Relaxed structures from a DFT study of an N vacancy near the interface of Si3N4 on the polar faces of GaN

They can include metastable forms and reference structures, such as a clean host or a free molecule. Learned potentials proposed many of the starting structures, and made any amorphous part.

A periodic cell (Ga75H21N145Si50, charge -1), relaxed in r2SCAN:
291
Lattice="11.4786 0 0 -0.4415 11.4701 0 -0.2932 -0.2245 23.9293" pbc="T T T"
H 7.199 10.322 0.022
N 10.163 1.221 0.439
N 0.035 6.616 0.547
N 9.188 4.393 0.687
N 1.685 0.427 0.84
N 6.99 1.964 0.794
N 3.837 2.708 0.84
N 0.763 3.555 0.834
N 6.13 4.976 0.759
N 2.165 8.854 0.827
N 10.536 9.628 0.776
N 4.308 11.088 0.791
N 3.056 5.775 0.855
N 8.3 7.35 0.919
N 5.26 8.075 0.885
N 7.41 10.403 1.006
Ga 8.737 2.493 1.244
Ga 10.131 7.833 1.341
Ga 9.227 10.968 1.305
Ga 0.399 1.672 1.358
Ga 5.69 3.171 1.408
Ga 10.952 4.867 1.417
Ga 4.75 6.258 1.408
Ga 1.784 7.027 1.363
Ga 0.837 10.178 1.381
Ga 6.528 0.277 1.456
Ga 3.37 0.898 1.455
Ga 2.582 4.085 1.458
Ga 7.845 5.555 1.452
Ga 6.994 8.612 1.549
Ga 3.914 9.335 1.49
N 0.346 1.751 3.331
N 8.784 2.516 3.262
N 10.958 4.841 3.334
N 1.685 7.097 3.345
N 10.095 7.851 3.303
N 9.207 10.944 3.285
N 6.523 0.209 3.402
N 3.464 0.958 3.402
N 5.644 3.271 3.365
N 2.562 4.015 3.4
N 7.864 5.557 3.373
N 4.804 6.326 3.378
N 3.9 9.371 3.406
N 0.804 10.129 3.353
N 6.989 8.619 3.452
Ga 1.67 0.459 3.981
Ga 10.076 1.247 3.977
Ga 7.001 2.009 3.962
Ga 3.89 2.748 4.025
Ga 0.795 3.523 3.993
Ga 9.2 4.279 3.98
Ga 6.09 5.042 4.022
Ga 3.015 5.818 3.988
Ga -0.06 6.612 4.012
Ga 8.337 7.343 4.011
Ga 2.112 8.869 4.017
Ga 10.517 9.654 3.965
Ga 7.441 10.434 4
Ga 5.217 8.091 4.058
Ga 4.333 11.165 4.052
N 1.669 0.48 5.947
N 10.067 1.248 5.932
N 6.986 2.009 5.928
N 0.794 3.543 5.943
N 9.198 4.299 5.929
N 8.318 7.362 5.949
N 10.503 9.664 5.92
N 7.426 10.429 5.947
N 3.884 2.771 5.97
N 6.093 5.057 5.962
N 3.006 5.831 5.95
N -0.079 6.605 5.955
N 5.206 8.114 5.988
N 2.114 8.894 5.959
N 4.325 11.176 5.987
Ga 6.536 0.229 6.6
Ga 3.436 0.989 6.607
Ga 0.353 1.764 6.594
Ga 8.742 2.518 6.582
Ga 5.653 3.269 6.597
Ga 2.561 4.052 6.609
Ga 10.962 4.816 6.594
Ga 7.863 5.573 6.57
Ga 4.764 6.325 6.62
Ga 1.695 7.111 6.606
Ga 10.078 7.89 6.591
Ga 6.979 8.642 6.584
Ga 3.875 9.392 6.617
Ga 0.788 10.168 6.601
Ga 9.187 10.936 6.585
N 3.437 1.004 8.548
N 0.348 1.786 8.548
N 8.733 2.535 8.529
N 5.643 3.272 8.542
N 10.971 4.835 8.543
N 7.851 5.59 8.503
N 1.696 7.132 8.546
N 10.071 7.915 8.53
N 6.962 8.651 8.524
N 3.865 9.39 8.547
N 9.169 10.95 8.53
N 6.515 0.226 8.555
N 2.559 4.063 8.565
N 4.762 6.326 8.565
N 0.781 10.178 8.558
Ga 9.185 4.336 9.136
Ga 8.299 7.378 9.135
Ga 1.674 0.501 9.191
Ga 10.061 1.259 9.171
Ga 6.968 2.01 9.186
Ga 3.875 2.782 9.222
Ga 0.811 3.558 9.239
Ga 6.1 5.05 9.178
Ga 2.987 5.848 9.238
Ga -0.072 6.645 9.159
Ga 5.195 8.125 9.186
Ga 2.113 8.911 9.243
Ga 10.488 9.701 9.215
Ga 7.407 10.425 9.184
Ga 4.286 11.165 9.2
N 8.3 7.393 11.048
N 1.666 0.529 11.111
N 10.041 1.273 11.106
N 6.977 1.997 11.147
N 9.19 4.378 11.059
N 6.112 5.015 11.123
N -0.068 6.694 11.08
N 5.193 8.103 11.114
N 7.382 10.423 11.143
N 4.242 11.124 11.127
N 3.874 2.794 11.174
N 0.813 3.586 11.231
N 2.969 5.876 11.187
N 2.093 8.942 11.195
N 10.441 9.757 11.189
Ga 6.437 0.191 11.713
Ga 8.762 2.593 11.686
Ga 10.956 4.923 11.666
Ga 7.845 5.637 11.743
Ga 10.05 7.933 11.73
Ga 6.956 8.616 11.727
Ga 3.42 0.983 11.837
Ga 0.334 1.763 11.808
Ga 5.646 3.238 11.782
Ga 4.774 6.303 11.756
Ga 0.764 10.242 11.803
Ga 9.084 11.025 11.822
Ga 2.596 4.104 11.936
Ga 1.661 7.174 11.884
Ga 3.881 9.33 11.925
H 0.256 1.536 13.343
H 3.513 1.027 13.402
H 0.729 10.392 13.393
N 9.004 2.929 13.536
N 6.167 0.071 13.553
N 10.834 5.234 13.611
N 5.086 6.1 13.627
N 9.946 7.839 13.627
N 6.949 8.293 13.613
N 8.104 5.744 13.659
N 2.988 4.301 13.811
N 1.339 7.364 13.795
N 3.949 8.627 13.774
N 9.073 -0.057 13.898
N 5.619 3.125 13.894
H 0.043 4.582 14.017
H 6.595 3.403 14.068
Si 9.196 4.55 14.095
Si 8.36 7.407 14.158
Si 5.393 7.687 14.207
Si -0.243 6.907 14.289
H 0.524 2.63 14.408
Si 4.601 4.668 14.371
H 9.377 10.887 14.402
Si 5.736 1.352 14.642
Si 7.006 11.136 14.609
Si 8.931 1.667 14.685
Si 2.466 8.386 14.681
N 0.627 3.342 15.139
N 7.374 1.346 15.32
Si 2.232 3.879 15.274
Si 1.135 10.316 15.272
N 1.689 0.597 15.431
N 10.848 10.45 15.644
N 10.239 1.723 15.827
N 3.412 2.7 15.843
N 9.274 4.228 15.751
N 4.755 0.462 15.93
N 5.705 7.634 15.921
N 8.475 7.816 15.873
N 6.646 10.155 15.94
N -0.382 6.772 16.036
N 4.73 4.814 16.107
Si 0.039 0.646 16.154
Si 10.699 3.359 16.163
Si 3.099 1.119 16.257
N 2.853 7.907 16.341
H 9.122 4.998 16.39
N 1.979 5.215 16.412
Si 7.054 8.557 16.446
Si 9.809 7.553 16.915
Si 5.321 10.829 16.927
Si 4.562 3.317 16.991
Si 4.446 7.883 16.983
H 6.472 2.06 17.106
N 1.385 10.004 17.084
Si 3.477 5.384 17.222
Si 0.525 5.721 17.154
Si -0.279 10.118 17.315
N -0.365 4.157 17.604
N 4.312 9.546 17.581
N 5.732 2.354 17.749
Si 2.586 9.097 17.719
H 6.837 5.996 17.848
N -0.129 0.254 17.933
N 2.611 1.324 17.897
N 10.328 8.868 17.958
N 9.421 6.385 18.102
N 6.891 0.093 18.194
N 3.514 3.971 18.205
N 4.161 6.631 18.17
N 7.109 8.73 18.167
H 2.11 0.55 18.308
H 8.775 2.091 18.609
N 0.641 6.702 18.612
Si 7.95 5.942 18.806
Si 2.694 2.689 18.922
Si 7.403 10.324 18.892
Si 10.091 3.842 19.034
N 9.674 2.16 19.081
Si 5.941 1.236 19.166
N 8.378 4.376 19.348
Si 10.403 0.639 19.354
Si 10.594 6.469 19.38
N 2.184 8.769 19.435
N 9.014 10.634 19.505
Si 6.53 8.089 19.735
Si 10.14 9.254 19.651
Si 4.319 6.226 19.872
N 5.004 -0.11 19.975
N 1.326 2.98 19.964
Si 1.637 7.205 19.985
N 3.839 2.255 20.111
N 10.95 4.926 20.075
N 5.464 4.851 20.2
N 2.597 5.8 20.308
N 7.525 6.819 20.257
N 9.929 7.729 20.332
N 4.934 7.883 20.329
N 6.671 9.718 20.333
N 6.425 2.423 20.397
Si 7.137 3.99 20.449
N 2.169 0.272 20.518
Si 1.147 4.602 20.616
N 0 9.847 20.613
Si 1.749 10.014 20.625
Si 3.798 0.703 20.802
Si 4.918 3.317 20.766
Si 4.81 9.696 20.832
Si 1.15 1.555 21.049
N 11.008 0.906 21.113
H -0.361 10.679 21.099
Si 8.719 7.334 21.476
H 0.189 8.192 21.537
N 0.726 7.325 21.59
N 3.167 9.846 21.724
Si 7.291 10.059 21.928
N 8.387 0.25 22.145
N 7.376 4.269 22.186
N 0.785 4.792 22.326
N 8.232 8.708 22.332
N 4.522 3.609 22.417
N 9.563 5.988 22.368
N 5.562 10.127 22.428
H 7.586 0.79 22.492
N 4.096 0.92 22.48
Si 9.823 1.23 22.477
N 1.683 2.265 22.539
N 10.128 3.003 22.517
H 5.505 6.1 22.559
Si -0.15 6.201 22.657
Si 8.98 4.366 22.84
Si 5.793 4.701 22.936
Si 3.433 2.382 23.049
Si 0.387 3.318 23.041
Si 4.076 10.812 22.973
H 1.933 8.628 23.734
H 10.17 9.384 23.684
H 7.955 7.29 23.838
H 5.002 7.907 23.795

A periodic cell (Ga75H21N145Si50, charge -1), relaxed in r2SCAN:
291
Lattice="11.4786 0 0 -0.4415 11.4701 0 -0.2932 -0.2245 23.9293" pbc="T T T"
H 7.19 10.333 0.025
N 10.161 1.222 0.437
N 0.033 6.616 0.552
N 9.187 4.397 0.682
N 6.989 1.967 0.803
N 3.837 2.713 0.839
N 0.76 3.554 0.837
N 6.127 4.979 0.751
N 2.163 8.858 0.833
N 10.535 9.63 0.781
N 4.311 11.092 0.796
N 1.684 0.43 0.852
N 3.052 5.779 0.864
N 8.298 7.355 0.919
N 5.257 8.079 0.89
N 7.409 10.407 1.01
Ga 8.74 2.494 1.237
Ga 10.129 7.835 1.342
Ga 9.225 10.972 1.304
Ga 0.394 1.673 1.359
Ga 5.688 3.177 1.406
Ga 10.951 4.869 1.416
Ga 7.843 5.558 1.445
Ga 4.749 6.261 1.406
Ga 1.779 7.031 1.367
Ga 0.834 10.181 1.385
Ga 6.526 0.281 1.462
Ga 3.372 0.902 1.455
Ga 2.578 4.086 1.458
Ga 3.912 9.34 1.494
Ga 6.992 8.617 1.55
N 0.34 1.757 3.336
N 8.781 2.521 3.263
N 10.954 4.847 3.337
N 10.09 7.857 3.307
N 9.203 10.949 3.289
N 6.518 0.213 3.41
N 3.461 0.964 3.406
N 5.639 3.279 3.367
N 2.556 4.021 3.404
N 7.859 5.563 3.371
N 4.8 6.333 3.382
N 1.679 7.104 3.352
N 3.894 9.377 3.413
N 0.799 10.134 3.361
N 6.984 8.625 3.457
Ga 1.665 0.466 3.982
Ga 10.072 1.252 3.981
Ga 6.998 2.016 3.958
Ga 3.885 2.754 4.026
Ga 0.789 3.528 3.995
Ga 9.196 4.284 3.977
Ga 6.086 5.049 4.021
Ga 3.01 5.825 3.989
Ga -0.066 6.618 4.017
Ga 8.333 7.349 4.013
Ga 2.106 8.876 4.024
Ga 10.511 9.66 3.97
Ga 7.439 10.439 4.003
Ga 5.212 8.098 4.062
Ga 4.327 11.171 4.058
N 10.061 1.254 5.941
N 6.98 2.018 5.928
N 0.787 3.55 5.949
N 9.191 4.308 5.93
N 10.497 9.673 5.927
N 1.66 0.489 5.951
N 3.875 2.78 5.975
N 6.087 5.066 5.966
N 2.996 5.843 5.957
N -0.087 6.616 5.964
N 8.313 7.372 5.954
N 5.196 8.124 5.998
N 2.105 8.905 5.969
N 7.422 10.436 5.953
N 4.315 11.185 5.998
Ga 6.532 0.237 6.596
Ga 3.421 0.999 6.611
Ga 0.347 1.77 6.603
Ga 8.736 2.526 6.581
Ga 5.646 3.276 6.593
Ga 2.552 4.063 6.609
Ga 10.955 4.826 6.594
Ga 7.858 5.583 6.568
Ga 4.756 6.333 6.622
Ga 1.687 7.124 6.616
Ga 10.072 7.904 6.601
Ga 6.973 8.65 6.587
Ga 3.863 9.401 6.627
Ga 0.778 10.18 6.612
Ga 9.183 10.942 6.596
N 8.723 2.545 8.529
N 5.634 3.279 8.541
N 10.961 4.847 8.545
N 7.846 5.603 8.504
N 10.064 7.936 8.546
N 6.951 8.659 8.531
N 9.164 10.954 8.545
N 6.51 0.234 8.553
N 3.416 1.017 8.556
N 0.341 1.793 8.561
N 2.549 4.08 8.569
N 4.752 6.335 8.575
N 1.684 7.153 8.562
N 3.846 9.401 8.567
N 0.767 10.196 8.569
Ga 9.177 4.345 9.134
Ga 8.292 7.39 9.139
Ga 1.658 0.504 9.231
Ga 10.049 1.269 9.174
Ga 6.96 2.017 9.183
Ga 3.862 2.797 9.218
Ga 0.801 3.567 9.238
Ga 6.097 5.054 9.166
Ga 2.971 5.864 9.243
Ga -0.087 6.656 9.161
Ga 5.185 8.135 9.181
Ga 7.4 10.434 9.187
Ga 4.279 11.189 9.179
Ga 2.081 8.938 9.272
Ga 10.492 9.721 9.26
N 10.021 1.283 11.107
N 6.964 1.999 11.145
N 9.18 4.385 11.057
N 6.116 5.012 11.115
N -0.092 6.705 11.085
N 8.288 7.404 11.056
N 5.176 8.113 11.127
N 7.368 10.427 11.149
N 4.236 11.163 11.11
N 1.649 0.54 11.155
N 3.861 2.816 11.169
N 0.801 3.603 11.228
N 2.955 5.901 11.203
N 2.056 8.981 11.236
N 10.449 9.781 11.239
Ga 6.434 0.2 11.722
Ga 8.745 2.602 11.684
Ga 10.942 4.929 11.669
Ga 7.847 5.644 11.745
Ga 4.786 6.281 11.722
Ga 10.038 7.956 11.74
Ga 6.947 8.624 11.732
Ga 3.404 1.014 11.835
Ga 0.311 1.784 11.809
Ga 5.635 3.236 11.781
Ga 3.859 9.387 11.816
Ga 9.072 11.035 11.834
Ga 2.577 4.116 11.938
Ga 1.612 7.203 11.878
Ga 0.736 10.303 12.057
H 0.179 1.581 13.341
H 3.534 7.61 13.314
H 3.567 1.043 13.402
N 8.951 2.935 13.535
N 6.115 0.007 13.555
N 10.818 5.225 13.611
N 5.066 6.075 13.62
N 9.943 7.833 13.635
N 6.946 8.276 13.621
N 8.09 5.748 13.664
N 3.863 8.483 13.742
N 2.976 4.284 13.809
N 1.318 7.386 13.819
N 9.039 -0.062 13.895
N 5.599 3.101 13.872
H 0.022 4.567 14.024
H 6.578 3.353 14.061
Si 9.174 4.546 14.103
Si 8.368 7.401 14.172
Si 5.464 7.608 14.248
Si -0.256 6.888 14.298
H 0.512 2.627 14.415
Si 4.589 4.623 14.367
H 9.337 10.88 14.408
Si 5.665 1.307 14.639
Si 0.902 10.489 14.586
Si 6.976 11.125 14.613
Si 8.889 1.667 14.679
Si 2.287 8.503 14.805
N 0.61 3.35 15.133
N 1.625 0.62 15.313
N 7.323 1.331 15.293
Si 2.228 3.847 15.278
N 10.871 10.417 15.571
N 10.21 1.723 15.791
N 3.393 2.633 15.824
N 9.261 4.228 15.758
N 4.715 0.4 15.932
N 5.681 7.628 15.944
N 8.471 7.807 15.879
N 6.634 10.135 15.941
N -0.378 6.755 16.034
Si 0.003 0.622 16.119
N 4.726 4.758 16.095
Si 3.021 1.033 16.244
Si 10.686 3.349 16.161
H 9.126 5.004 16.395
N 1.995 5.213 16.399
N 2.793 8.007 16.389
Si 7.055 8.548 16.467
Si 9.833 7.57 16.913
Si 5.32 10.811 16.947
Si 4.533 3.252 16.976
Si 4.402 7.886 17.002
H 6.463 2.03 17.096
Si 3.489 5.341 17.222
Si 0.538 5.71 17.156
Si -0.116 10.117 17.254
N 1.513 10.259 17.372
N -0.363 4.149 17.599
N 4.362 9.518 17.64
N 5.718 2.313 17.738
N -0.193 0.245 17.844
H 6.849 6.002 17.85
Si 2.608 9.183 17.804
N 2.537 1.343 17.871
N 10.424 8.88 17.903
N 9.435 6.397 18.096
N 6.903 0.08 18.196
N 3.511 3.939 18.194
N 4.148 6.608 18.154
N 7.136 8.716 18.176
H 2.138 0.515 18.3
H 8.773 2.091 18.608
N 0.663 6.683 18.616
Si 7.968 5.946 18.803
Si 2.674 2.673 18.917
Si 7.422 10.313 18.895
Si 10.097 3.835 19.033
N 9.676 2.155 19.072
Si 5.944 1.22 19.164
Si 10.41 0.625 19.298
N 8.384 4.373 19.338
Si 10.611 6.466 19.375
N 2.245 8.721 19.5
N 9.034 10.615 19.48
Si 10.186 9.255 19.595
Si 6.542 8.079 19.741
Si 4.32 6.215 19.866
N 5.01 -0.12 19.979
N 1.323 2.972 19.974
Si 1.657 7.183 20.003
N 3.839 2.24 20.094
N 10.954 4.92 20.074
N 5.467 4.843 20.185
N 2.607 5.771 20.319
N 7.542 6.813 20.259
N 9.943 7.74 20.305
N 4.948 7.865 20.326
N 6.682 9.709 20.335
N 6.427 2.419 20.385
Si 7.138 3.988 20.436
N 2.178 0.264 20.532
Si 1.151 4.591 20.622
N 0.019 9.841 20.592
Si 1.761 10.002 20.622
Si 4.916 3.308 20.749
Si 3.804 0.696 20.806
Si 4.816 9.687 20.837
Si 1.15 1.542 21.05
N 11.009 0.899 21.097
H -0.354 10.669 21.075
Si 8.742 7.343 21.462
H 0.199 8.184 21.531
N 0.729 7.313 21.598
N 3.181 9.848 21.738
Si 7.303 10.053 21.927
N 8.393 0.247 22.135
N 7.377 4.266 22.177
N 0.786 4.786 22.332
N 8.248 8.705 22.334
N 4.521 3.606 22.404
N 9.57 5.99 22.362
N 5.576 10.123 22.433
H 7.588 0.79 22.469
N 4.11 0.923 22.483
Si 9.83 1.225 22.455
N 1.682 2.257 22.543
N 10.129 2.999 22.514
H 5.505 6.098 22.547
Si -0.147 6.196 22.66
Si 8.981 4.368 22.831
Si 5.793 4.699 22.924
Si 3.434 2.381 23.045
Si 0.387 3.311 23.042
Si 4.088 10.813 22.975
H 1.932 8.633 23.741
H 10.168 9.386 23.689
H 7.957 7.301 23.837
H 4.999 7.915 23.799

A periodic cell (Ga75H21N145Si50, charge -2, net moment 1 μB), relaxed in r2SCAN:
291
Lattice="11.4786 0 0 -0.4415 11.4701 0 -0.2932 -0.2245 23.9293" pbc="T T T"
H 7.197 10.319 0.02
N 10.167 1.216 0.426
N 0.039 6.617 0.535
N 9.186 4.394 0.678
N 1.685 0.425 0.833
N 6.986 1.963 0.783
N 3.834 2.708 0.836
N 0.762 3.554 0.829
N 6.13 4.973 0.757
N 3.057 5.774 0.848
N 2.164 8.853 0.825
N 10.535 9.626 0.774
N 4.307 11.087 0.787
N 8.298 7.351 0.914
N 5.258 8.073 0.883
N 7.408 10.402 1.004
Ga 8.736 2.487 1.248
Ga 10.132 7.83 1.342
Ga 9.227 10.968 1.307
Ga 0.396 1.668 1.357
Ga 5.689 3.167 1.411
Ga 10.95 4.867 1.417
Ga 4.749 6.257 1.411
Ga 1.783 7.025 1.363
Ga 0.834 10.178 1.382
Ga 6.529 0.278 1.459
Ga 3.368 0.896 1.458
Ga 2.579 4.086 1.459
Ga 7.846 5.555 1.453
Ga 3.912 9.334 1.491
Ga 6.992 8.611 1.552
N 0.345 1.749 3.33
N 8.779 2.517 3.264
N 10.957 4.839 3.335
N 1.684 7.095 3.344
N 10.093 7.851 3.303
N 9.205 10.943 3.286
N 6.521 0.209 3.403
N 3.462 0.958 3.402
N 5.642 3.27 3.366
N 2.559 4.014 3.399
N 7.861 5.558 3.372
N 4.802 6.324 3.379
N 3.898 9.37 3.406
N 0.802 10.128 3.354
N 6.986 8.619 3.454
Ga 1.668 0.458 3.984
Ga 10.073 1.248 3.976
Ga 7 2.009 3.969
Ga 3.888 2.747 4.027
Ga 0.791 3.521 3.995
Ga 9.198 4.278 3.983
Ga 6.09 5.041 4.024
Ga 3.013 5.817 3.991
Ga -0.062 6.61 4.012
Ga 8.337 7.344 4.014
Ga 2.11 8.868 4.019
Ga 10.514 9.653 3.969
Ga 7.441 10.434 4.005
Ga 5.216 8.09 4.061
Ga 4.332 11.164 4.053
N 10.067 1.247 5.936
N 6.984 2.008 5.936
N 0.795 3.541 5.947
N 9.198 4.299 5.935
N 10.504 9.662 5.926
N 1.67 0.479 5.952
N 3.884 2.77 5.974
N 6.093 5.056 5.966
N 3.005 5.829 5.955
N -0.078 6.604 5.958
N 8.317 7.361 5.954
N 5.205 8.113 5.992
N 2.115 8.892 5.963
N 7.425 10.428 5.953
N 4.324 11.175 5.991
Ga 6.535 0.228 6.604
Ga 3.435 0.989 6.61
Ga 0.353 1.762 6.597
Ga 8.742 2.517 6.584
Ga 5.653 3.268 6.6
Ga 2.56 4.05 6.612
Ga 10.962 4.816 6.597
Ga 7.863 5.572 6.573
Ga 4.764 6.325 6.622
Ga 1.694 7.11 6.608
Ga 10.078 7.889 6.592
Ga 6.979 8.641 6.587
Ga 3.875 9.392 6.619
Ga 0.788 10.168 6.605
Ga 9.187 10.936 6.587
N 8.732 2.535 8.536
N 5.642 3.273 8.549
N 7.85 5.591 8.51
N 10.071 7.915 8.536
N 6.961 8.651 8.531
N 9.168 10.949 8.537
N 6.513 0.225 8.564
N 3.437 1.004 8.555
N 0.349 1.786 8.555
N 2.559 4.063 8.573
N 10.971 4.835 8.551
N 4.761 6.327 8.571
N 1.696 7.133 8.552
N 3.865 9.39 8.553
N 0.782 10.179 8.566
Ga 9.185 4.336 9.137
Ga 8.298 7.378 9.137
Ga 1.674 0.502 9.195
Ga 10.061 1.259 9.172
Ga 6.968 2.01 9.187
Ga 3.875 2.782 9.225
Ga 0.811 3.557 9.241
Ga 6.099 5.051 9.179
Ga 2.986 5.847 9.239
Ga -0.072 6.645 9.16
Ga 5.195 8.125 9.188
Ga 2.112 8.911 9.246
Ga 10.489 9.701 9.216
Ga 7.407 10.425 9.185
Ga 4.286 11.165 9.202
N 1.669 0.53 11.119
N 10.043 1.273 11.112
N 9.191 4.378 11.065
N 6.112 5.015 11.128
N -0.067 6.694 11.085
N 8.301 7.393 11.054
N 5.194 8.103 11.12
N 7.382 10.423 11.149
N 4.243 11.123 11.133
N 6.978 1.997 11.153
N 3.874 2.793 11.18
N 0.815 3.585 11.24
N 2.97 5.876 11.192
N 2.095 8.941 11.202
N 10.445 9.757 11.196
Ga 6.438 0.191 11.713
Ga 8.762 2.592 11.686
Ga 10.957 4.923 11.665
Ga 7.845 5.637 11.743
Ga 10.051 7.933 11.73
Ga 6.957 8.617 11.728
Ga 3.423 0.984 11.841
Ga 0.335 1.763 11.812
Ga 5.647 3.239 11.781
Ga 4.775 6.303 11.756
Ga 0.766 10.242 11.804
Ga 9.086 11.024 11.821
Ga 2.597 4.104 11.936
Ga 1.661 7.173 11.884
Ga 3.882 9.33 11.926
H 0.255 1.538 13.349
H 3.525 1.03 13.408
H 0.736 10.398 13.4
N 9.002 2.929 13.54
N 6.167 0.074 13.556
N 10.833 5.235 13.615
N 5.086 6.1 13.63
N 9.947 7.839 13.63
N 6.95 8.293 13.617
N 8.103 5.745 13.664
N 2.989 4.303 13.814
N 1.339 7.364 13.799
N 3.952 8.627 13.779
N 9.071 -0.054 13.907
N 5.618 3.125 13.901
H 0.043 4.583 14.016
H 6.595 3.402 14.071
Si 9.195 4.551 14.095
Si 8.36 7.406 14.159
Si 5.394 7.686 14.208
Si -0.243 6.907 14.289
H 0.525 2.629 14.407
Si 4.602 4.668 14.371
H 9.376 10.89 14.407
Si 5.734 1.355 14.643
Si 7.005 11.139 14.612
Si 8.929 1.667 14.687
Si 2.467 8.387 14.681
N 0.629 3.339 15.139
N 7.372 1.349 15.325
Si 2.233 3.879 15.273
Si 1.134 10.316 15.261
N 1.688 0.598 15.428
N 10.848 10.45 15.64
N 10.238 1.724 15.828
N 3.411 2.7 15.843
N 9.274 4.228 15.753
N 4.753 0.46 15.932
N 5.706 7.633 15.923
N 8.475 7.818 15.874
N 6.644 10.155 15.941
N -0.382 6.773 16.036
N 4.73 4.815 16.107
Si 0.039 0.647 16.15
Si 10.7 3.359 16.161
Si 3.099 1.118 16.255
N 2.853 7.907 16.342
H 9.127 5 16.391
N 1.979 5.216 16.412
Si 7.054 8.557 16.446
Si 9.81 7.554 16.914
Si 5.32 10.83 16.927
Si 4.563 3.318 16.988
Si 4.446 7.883 16.983
H 6.473 2.062 17.102
N 1.387 10.006 17.079
Si 3.477 5.384 17.222
Si 0.525 5.722 17.152
Si -0.276 10.12 17.311
N -0.364 4.158 17.601
N 4.312 9.546 17.581
N 5.734 2.356 17.745
Si 2.585 9.098 17.716
H 6.84 5.998 17.843
N -0.128 0.255 17.926
N 2.609 1.324 17.893
N 10.33 8.869 17.955
N 9.422 6.386 18.101
N 6.891 0.095 18.192
N 3.515 3.971 18.202
N 4.162 6.631 18.169
N 7.11 8.731 18.166
H 2.11 0.55 18.307
H 8.773 2.093 18.596
N 0.641 6.703 18.609
Si 7.951 5.944 18.804
Si 2.696 2.689 18.919
Si 7.403 10.326 18.89
Si 10.089 3.843 19.03
N 9.673 2.162 19.065
Si 5.938 1.238 19.164
Si 10.405 0.643 19.348
N 8.378 4.377 19.344
Si 10.596 6.47 19.38
N 2.185 8.769 19.43
N 9.015 10.636 19.496
Si 10.14 9.257 19.648
Si 6.531 8.091 19.735
Si 4.321 6.226 19.871
N 5.004 -0.11 19.969
N 1.33 2.982 19.957
Si 1.639 7.205 19.982
N 3.847 2.252 20.101
N 10.952 4.926 20.069
N 5.464 4.85 20.192
N 2.599 5.8 20.303
N 7.525 6.82 20.253
N 9.928 7.731 20.327
N 4.935 7.884 20.325
N 6.672 9.72 20.33
N 6.427 2.424 20.393
Si 7.138 3.991 20.447
N 2.171 0.273 20.51
Si 1.148 4.602 20.614
N 0.001 9.849 20.607
Si 1.749 10.015 20.62
Si 3.799 0.702 20.799
Si 4.919 3.316 20.763
Si 4.81 9.699 20.829
Si 1.149 1.556 21.041
N 11.01 0.909 21.092
H -0.359 10.685 21.089
Si 8.72 7.334 21.475
H 0.192 8.191 21.532
N 0.727 7.323 21.579
N 3.167 9.848 21.717
Si 7.291 10.064 21.926
N 8.387 0.252 22.134
N 7.375 4.271 22.18
N 0.785 4.79 22.32
N 8.23 8.71 22.322
N 4.52 3.608 22.411
N 9.564 5.988 22.358
N 5.56 10.13 22.421
H 7.59 0.793 22.49
N 4.095 0.92 22.475
Si 9.831 1.222 22.48
N 1.683 2.266 22.529
N 10.129 3.002 22.506
H 5.503 6.093 22.551
Si -0.148 6.201 22.656
Si 8.98 4.365 22.837
Si 5.793 4.698 22.938
Si 3.431 2.381 23.048
Si 0.384 3.315 23.038
Si 4.075 10.813 22.974
H 1.932 8.628 23.732
H 10.174 9.387 23.681
H 7.95 7.289 23.833
H 5 7.904 23.792
